Relaxed crystal structures

Li2RhAl (F-43m), relaxed in r2SCAN:
{"group": "F-43m", "cell": {"a": 5.959}, "sites": [["Li", "4a", 0, 0, 0], ["Li", "4c", 0.25, 0.25, 0.25], ["Rh", "4b", 0.5, 0.5, 0.5], ["Al", "4d", 0.75, 0.75, 0.75]]}

Li2RhAl (Fm-3m), relaxed in r2SCAN:
{"group": "Fm-3m", "cell": {"a": 5.872}, "sites": [["Al", "4a", 0, 0, 0], ["Rh", "4b", 0.5, 0.5, 0.5], ["Li", "8c", 0.25, 0.25, 0.25]]}

Li2IrSi (F-43m), relaxed in PBEsol:
{"group": "F-43m", "cell": {"a": 5.77}, "sites": [["Li", "4a", 0, 0, 0], ["Li", "4c", 0.25, 0.25, 0.25], ["Ir", "4b", 0.5, 0.5, 0.5], ["Si", "4d", 0.75, 0.75, 0.75]]}

LiMgIrZn (F-43m), relaxed in PBEsol:
{"group": "F-43m", "cell": {"a": 6.109}, "sites": [["Li", "4a", 0, 0, 0], ["Mg", "4c", 0.25, 0.25, 0.25], ["Ir", "4b", 0.5, 0.5, 0.5], ["Zn", "4d", 0.75, 0.75, 0.75]]}

LiIrZnAl (F-43m), relaxed in PBEsol:
{"group": "F-43m", "cell": {"a": 5.975}, "sites": [["Li", "4a", 0, 0, 0], ["Zn", "4c", 0.25, 0.25, 0.25], ["Ir", "4b", 0.5, 0.5, 0.5], ["Al", "4d", 0.75, 0.75, 0.75]]}

LiMgPdSn (F-43m), relaxed in PBEsol:
{"group": "F-43m", "cell": {"a": 6.428}, "sites": [["Li", "4a", 0, 0, 0], ["Mg", "4c", 0.25, 0.25, 0.25], ["Pd", "4b", 0.5, 0.5, 0.5], ["Sn", "4d", 0.75, 0.75, 0.75]]}

LiMgPdZn (F-43m), relaxed in PBEsol:
{"group": "F-43m", "cell": {"a": 6.183}, "sites": [["Li", "4a", 0, 0, 0], ["Mg", "4c", 0.25, 0.25, 0.25], ["Pd", "4b", 0.5, 0.5, 0.5], ["Zn", "4d", 0.75, 0.75, 0.75]]}

LiMgPdAl (P4/nmm), relaxed in r2SCAN:
{"group": "P4/nmm", "origin": 2, "cell": {"a": 4.396, "c": 6.35}, "sites": [["Al", "2a", 0.75, 0.25, 0], ["Mg", "2b", 0.75, 0.25, 0.5], ["Pd", "2c", 0.25, 0.25, 0.2188], ["Li", "2c", 0.25, 0.25, 0.7673]]}

LiMgPdAl (R-3m), relaxed in r2SCAN:
{"group": "R-3m", "cell": {"a": 4.411, "c": 21.727}, "sites": [["Li", "3a", 0, 0, 0], ["Li", "3b", 0, 0, 0.5], ["Mg", "6c", 0, 0, 0.1236], ["Pd", "6c", 0, 0, 0.2573], ["Al", "6c", 0, 0, 0.375]]}
